Relaxed point defects in SnTe2Sr (Pmn21)

Each is one defect in a periodic cell, named by the atoms that it adds and removes. Nearby atoms may have rearranged, and its site needn't be the most stable one. Unless it was free, the lattice is the bulk crystal's, which may come from another functional.

One Sr vacancy (Sn16Sr15Te32), relaxed in r2SCAN:
63
Lattice="-9.2145 0 9.4023 0 0 18.8045 -9.2145 13.2054 9.4023" pbc="T T T"
Te -4.594 4.894 4.729
Sn -4.609 1.635 4.88
Te -2.334 1.578 6.914
Sr -6.896 4.971 7.06
Te -6.949 8.37 7.141
Te -4.62 4.916 9.44
Sn -4.559 1.6 9.526
Sn -9.217 1.501 10.249
Te -2.296 1.578 11.536
Te -6.794 1.583 11.728
Sr -11.507 4.995 11.768
Sr -6.925 4.995 11.767
Te -11.519 8.335 11.846
Te -6.91 8.334 11.848
Sn -11.54 11.372 11.979
Te -9.217 11.619 13.96
Te -9.216 4.885 14.136
Te -4.624 4.893 14.131
Sr -9.215 8.279 14.146
Sr -13.854 8.296 14.181
Sn -4.611 1.636 14.283
Sn -9.216 1.586 14.36
Te -2.366 1.593 16.191
Te -6.885 1.577 16.318
Sr -11.524 4.948 16.488
Sr -6.909 4.947 16.49
Te -11.521 8.338 16.532
Te -6.911 8.338 16.532
Sn -16.033 11.535 16.55
Sn -11.505 11.553 16.644
Te -9.217 11.643 18.639
Te -13.826 11.661 18.631
Te -9.217 4.896 18.842
Te -4.598 4.916 18.843
Sn -4.658 1.601 18.928
Sr -13.889 8.304 18.853
Sr -9.216 8.287 18.862
Sn -9.216 1.625 18.952
Te -6.923 1.578 20.937
Te -2.423 1.583 21.131
Sr -11.523 4.945 21.187
Sr -6.91 4.946 21.187
Te -11.518 8.342 21.204
Te -6.914 8.342 21.203
Sn -11.5 11.575 21.317
Sn -16.104 11.371 21.381
Te -13.79 11.64 23.348
Te -9.218 11.676 23.321
Te -9.216 4.924 23.547
Sr -13.791 8.295 23.586
Sr -9.216 8.314 23.601
Sn -9.216 1.616 23.664
Te -6.853 1.591 25.595
Sr -11.536 4.974 25.866
Te -11.481 8.372 25.946
Sn -11.61 11.54 25.954
Sn -16.14 11.553 26.046
Te -9.215 12.108 27.912
Te -13.823 11.662 28.033
Te -9.216 4.211 28.175
Sr -13.757 8.305 28.255
Sn -16.147 11.576 30.718
Te -13.858 11.64 32.748
